Relaxed structures: Immm LiC(011) on Pbcn MgTe2O5(001)

6 cells of LiC(011) on 1 of MgTe2O5(001), with [01-1] along [100]; the film is strained by +0.5% and −1.5% in the plane and +0.6% along its normal. The learned potential PET-MAD placed the film on the substrate, for up to three pairs of terminations. DFT then relaxed up to 6 Å on each side of the interface, with the rest of the substrate held and the rest of the film rigid, and the same atoms of each slab alone.

The interface (72 C, 72 Li, 14 Mg, 70 O and 28 Te atoms), relaxed in r2SCAN+rVV10:
256
Lattice="7.2171 0 0 0 10.5865 0 0 0 56" pbc="T T F"
Te 6.075 3.821 6.886
Te 4.749 9.116 6.884
O 4.499 4.698 7.228
O 6.326 9.992 7.225
O 5.9 2.233 7.878
O 4.917 7.529 7.876
O 0.078 4.672 8.103
O 3.526 9.963 8.103
Mg 0.074 0.663 8.423
Mg 3.531 5.957 8.423
O 1.459 2.101 8.633
O 2.141 7.391 8.638
O 2.524 4.588 9.468
O 1.083 9.883 9.47
Te 0.975 3.573 9.648
Te 4.531 1.651 9.741
Te 6.293 6.943 9.742
Te 2.631 8.864 9.651
O 6.136 0.743 10.077
O 4.688 6.036 10.079
O 4.928 3.147 10.812
O 5.9 8.439 10.814
O 3.588 0.653 11.201
Mg 3.588 4.689 11.231
O 0.022 5.948 11.199
Mg 0.018 9.984 11.231
O 2.184 3.142 11.622
O 1.425 8.435 11.623
O 1.075 0.698 12.405
O 2.534 5.991 12.405
Te 2.648 1.641 12.666
Te 6.257 3.653 12.735
Te 0.96 6.934 12.666
Te 4.569 8.946 12.735
O 4.683 4.596 12.996
O 6.142 9.889 12.996
O 5.841 2.166 13.79
O 4.985 7.459 13.79
Mg 0 0.598 14.186
O 0 4.642 14.186
Mg 3.609 5.891 14.186
O 3.609 9.936 14.186
O 1.376 2.166 14.581
O 2.232 7.459 14.581
O 2.534 4.596 15.375
O 1.075 9.889 15.375
Te 0.96 3.653 15.636
Te 2.648 8.946 15.636
Te 4.569 1.641 15.705
Te 6.257 6.934 15.705
O 6.142 0.698 15.966
O 4.683 5.991 15.966
O 4.985 3.128 16.76
O 5.841 8.421 16.76
O 3.609 0.651 17.155
Mg 3.609 4.695 17.155
O 0 5.944 17.155
Mg 0 9.989 17.155
O 2.232 3.128 17.55
O 1.376 8.421 17.55
O 1.075 0.698 18.345
O 2.534 5.991 18.345
Te 2.648 1.641 18.606
Te 0.96 6.934 18.606
Te 6.257 3.653 18.675
Te 4.569 8.946 18.675
O 4.683 4.596 18.935
O 6.142 9.889 18.935
O 5.841 2.166 19.73
O 4.985 7.459 19.73
Mg 0 0.598 20.125
O 0 4.642 20.125
Mg 3.609 5.891 20.125
O 3.609 9.936 20.125
O 1.376 2.166 20.52
O 2.232 7.459 20.52
O 2.534 4.596 21.315
O 1.075 9.889 21.315
Te 4.569 1.641 21.644
Te 0.96 3.653 21.575
Te 6.257 6.934 21.644
Te 2.648 8.946 21.575
O 6.14 0.69 21.89
O 4.68 5.984 21.907
O 5.817 8.43 22.672
O 5 3.098 22.77
O 3.581 0.618 23.028
Mg 3.602 4.705 23.114
O 7.191 5.959 23.13
Mg 7.192 9.981 23.083
O 2.254 3.14 23.487
O 1.319 8.435 23.543
O 1.078 0.728 24.226
O 2.485 6.035 24.328
Te 2.688 1.634 24.531
Te 0.874 6.95 24.593
Te 4.518 8.879 24.623
Te 6.236 3.601 24.66
O 4.709 4.637 24.896
O 6.049 9.916 24.853
O 5.827 2.173 25.755
O 4.931 7.496 25.777
Mg 7.148 0.667 25.878
O 3.356 9.989 25.909
Mg 3.63 5.978 25.981
O 0.102 4.705 26.124
O 1.429 2.213 26.353
O 2.154 7.519 26.638
O 0.746 10.002 27.249
O 2.794 4.626 27.262
Te 1.163 3.749 27.398
Te 2.417 9.195 27.418
Li 3.396 4.975 29.249
Li 7.107 10.245 29.162
Li 3.538 1.501 29.52
Li 7.051 6.768 29.493
Li 7.015 3.221 29.79
Li 3.53 8.484 29.823
C 1.432 1.491 29.922
C 5.023 10.288 29.928
C 4.986 3.223 30.02
C 1.341 5.031 30.031
C 4.986 6.744 29.957
C 1.395 8.485 29.969
C 0.535 1.45 30.795
C 4.044 3.248 30.839
C 4.101 6.719 30.841
C 0.495 8.525 30.834
C 4.135 10.288 30.812
C 0.446 5.004 30.902
Li 5.607 1.423 31.312
Li 1.988 3.249 31.346
Li 5.523 4.997 31.333
Li 1.981 6.713 31.346
Li 5.629 8.536 31.336
Li 1.961 10.319 31.31
Li 0.274 1.461 33.01
Li 3.872 3.22 33.028
Li 3.877 6.748 33.03
Li 0.271 8.516 33.037
Li 3.876 10.283 33.013
Li 0.239 4.989 33.052
C 5.336 1.455 33.503
C 1.726 3.224 33.504
C 5.335 4.99 33.506
C 1.731 6.756 33.508
C 5.335 8.52 33.503
C 1.722 10.285 33.499
C 4.512 1.448 34.444
C 0.904 3.212 34.444
C 4.512 4.977 34.444
C 0.904 6.741 34.444
C 4.512 8.505 34.444
C 0.904 10.27 34.444
Li 2.336 1.496 34.898
Li 5.944 3.261 34.898
Li 2.336 5.025 34.898
Li 5.944 6.79 34.898
Li 2.336 8.554 34.898
Li 5.944 10.318 34.898
Li 4.229 1.489 36.614
Li 0.62 3.254 36.614
Li 4.229 5.018 36.614
Li 0.62 6.782 36.614
Li 4.229 8.547 36.614
Li 0.62 10.311 36.614
C 2.059 1.532 37.071
C 5.667 3.297 37.071
C 2.059 5.061 37.071
C 5.667 6.826 37.071
C 2.059 8.59 37.071
C 5.667 10.354 37.071
C 1.27 1.448 38.038
C 4.879 3.212 38.038
C 1.27 4.977 38.038
C 4.879 6.741 38.038
C 1.27 8.505 38.038
C 4.879 10.27 38.038
Li 6.311 1.496 38.493
Li 2.703 3.261 38.493
Li 6.311 5.025 38.493
Li 2.703 6.79 38.493
Li 6.311 8.554 38.493
Li 2.703 10.318 38.493
Li 0.987 1.489 40.208
Li 4.596 3.254 40.208
Li 0.987 5.018 40.208
Li 4.596 6.782 40.208
Li 0.987 8.547 40.208
Li 4.596 10.311 40.208
C 6.034 1.532 40.665
C 2.426 3.297 40.665
C 6.034 5.061 40.665
C 2.426 6.826 40.665
C 6.034 8.59 40.665
C 2.426 10.354 40.665
C 5.246 1.448 41.632
C 1.637 3.212 41.632
C 5.246 4.977 41.632
C 1.637 6.741 41.632
C 5.246 8.505 41.632
C 1.637 10.27 41.632
Li 3.07 1.496 42.087
Li 6.678 3.261 42.087
Li 3.07 5.025 42.087
Li 6.678 6.79 42.087
Li 3.07 8.554 42.087
Li 6.678 10.318 42.087
Li 4.963 1.489 43.802
Li 1.354 3.254 43.802
Li 4.963 5.018 43.802
Li 1.354 6.782 43.802
Li 4.963 8.547 43.802
Li 1.354 10.311 43.802
C 2.793 1.532 44.26
C 6.401 3.297 44.26
C 2.793 5.061 44.26
C 6.401 6.826 44.26
C 2.793 8.59 44.26
C 6.401 10.354 44.26
C 1.957 1.514 45.186
C 5.566 3.278 45.186
C 1.957 5.042 45.186
C 5.566 6.807 45.186
C 1.957 8.571 45.186
C 5.566 10.336 45.186
Li 7.025 1.519 45.664
Li 3.416 3.284 45.664
Li 7.025 5.048 45.664
Li 3.416 6.813 45.664
Li 7.025 8.577 45.664
Li 3.416 10.341 45.664
Li 1.706 1.503 47.377
Li 5.315 3.268 47.377
Li 1.706 5.032 47.377
Li 5.315 6.797 47.377
Li 1.706 8.561 47.377
Li 5.315 10.325 47.377
C 6.787 1.507 47.859
C 3.179 3.271 47.859
C 6.787 5.036 47.859
C 3.179 6.8 47.859
C 6.787 8.565 47.859
C 3.179 10.329 47.859
C 5.899 1.503 48.736
C 2.291 3.267 48.736
C 5.899 5.032 48.736
C 2.291 6.796 48.736
C 5.899 8.56 48.736
C 2.291 10.325 48.736
Li 3.807 1.502 49.117
Li 0.199 3.266 49.117
Li 3.807 5.031 49.117
Li 0.199 6.795 49.117
Li 3.807 8.559 49.117
Li 0.199 10.324 49.117

The strained slab of Immm LiC(011) alone (72 C and 72 Li atoms), relaxed in r2SCAN+rVV10:
144
Lattice="7.2171 0 0 0 10.5865 0 0 0 33.6" pbc="T T F"
Li 3.464 1.461 7.027
Li 7.073 3.226 7.027
Li 3.464 4.99 7.027
Li 7.073 6.754 7.027
Li 3.465 8.519 7.027
Li 7.073 10.283 7.027
C 1.382 1.461 7.421
C 4.991 3.226 7.421
C 1.382 4.99 7.421
C 4.991 6.754 7.421
C 1.382 8.519 7.421
C 4.991 10.283 7.421
C 0.483 1.46 8.29
C 4.091 3.225 8.29
C 0.483 4.989 8.29
C 4.091 6.754 8.29
C 0.483 8.518 8.29
C 4.091 10.283 8.29
Li 5.578 1.461 8.783
Li 1.97 3.226 8.783
Li 5.578 4.99 8.783
Li 1.97 6.754 8.783
Li 5.578 8.519 8.783
Li 1.97 10.283 8.783
Li 0.25 1.455 10.481
Li 3.859 3.219 10.481
Li 0.25 4.984 10.481
Li 3.859 6.748 10.481
Li 0.25 8.513 10.481
Li 3.859 10.277 10.481
C 5.321 1.457 10.957
C 1.713 3.221 10.957
C 5.321 4.986 10.957
C 1.713 6.75 10.957
C 5.321 8.515 10.957
C 1.713 10.279 10.957
C 4.493 1.443 11.894
C 0.885 3.207 11.894
C 4.493 4.971 11.894
C 0.885 6.736 11.894
C 4.493 8.5 11.894
C 0.885 10.265 11.894
Li 2.317 1.491 12.348
Li 5.926 3.256 12.348
Li 2.317 5.02 12.348
Li 5.926 6.784 12.348
Li 2.317 8.549 12.348
Li 5.926 10.313 12.348
Li 4.21 1.484 14.064
Li 0.602 3.249 14.064
Li 4.21 5.013 14.064
Li 0.602 6.777 14.064
Li 4.21 8.542 14.064
Li 0.602 10.306 14.064
C 2.04 1.527 14.521
C 5.649 3.292 14.521
C 2.04 5.056 14.521
C 5.649 6.821 14.521
C 2.04 8.585 14.521
C 5.649 10.349 14.521
C 1.252 1.443 15.488
C 4.861 3.207 15.488
C 1.252 4.971 15.488
C 4.861 6.736 15.488
C 1.252 8.5 15.488
C 4.861 10.265 15.488
Li 6.293 1.491 15.943
Li 2.684 3.256 15.943
Li 6.293 5.02 15.943
Li 2.684 6.784 15.943
Li 6.293 8.549 15.943
Li 2.684 10.313 15.943
Li 0.969 1.484 17.658
Li 4.577 3.249 17.658
Li 0.969 5.013 17.658
Li 4.577 6.777 17.658
Li 0.969 8.542 17.658
Li 4.577 10.306 17.658
C 6.016 1.527 18.115
C 2.407 3.292 18.115
C 6.016 5.056 18.115
C 2.407 6.821 18.115
C 6.016 8.585 18.115
C 2.407 10.349 18.115
C 5.227 1.443 19.082
C 1.619 3.207 19.082
C 5.227 4.971 19.082
C 1.619 6.736 19.082
C 5.227 8.5 19.082
C 1.619 10.265 19.082
Li 3.051 1.491 19.537
Li 6.66 3.256 19.537
Li 3.051 5.02 19.537
Li 6.66 6.784 19.537
Li 3.051 8.549 19.537
Li 6.66 10.313 19.537
Li 4.944 1.484 21.252
Li 1.336 3.249 21.252
Li 4.944 5.013 21.252
Li 1.336 6.777 21.252
Li 4.944 8.542 21.252
Li 1.336 10.306 21.252
C 2.774 1.527 21.71
C 6.383 3.292 21.71
C 2.774 5.056 21.71
C 6.383 6.821 21.71
C 2.774 8.585 21.71
C 6.383 10.349 21.71
C 1.939 1.508 22.636
C 5.547 3.273 22.636
C 1.939 5.037 22.636
C 5.547 6.802 22.636
C 1.939 8.566 22.636
C 5.547 10.331 22.636
Li 7.006 1.514 23.114
Li 3.398 3.279 23.114
Li 7.006 5.043 23.114
Li 3.398 6.808 23.114
Li 7.006 8.572 23.114
Li 3.398 10.336 23.114
Li 1.688 1.498 24.827
Li 5.296 3.263 24.827
Li 1.688 5.027 24.827
Li 5.296 6.792 24.827
Li 1.688 8.556 24.827
Li 5.296 10.32 24.827
C 6.769 1.502 25.309
C 3.16 3.266 25.309
C 6.769 5.031 25.309
C 3.16 6.795 25.309
C 6.769 8.559 25.309
C 3.16 10.324 25.309
C 5.881 1.498 26.186
C 2.272 3.262 26.186
C 5.881 5.026 26.186
C 2.272 6.791 26.186
C 5.881 8.555 26.186
C 2.272 10.32 26.186
Li 3.789 1.497 26.567
Li 0.18 3.261 26.567
Li 3.789 5.026 26.567
Li 0.18 6.79 26.567
Li 3.789 8.554 26.567
Li 0.18 10.319 26.567
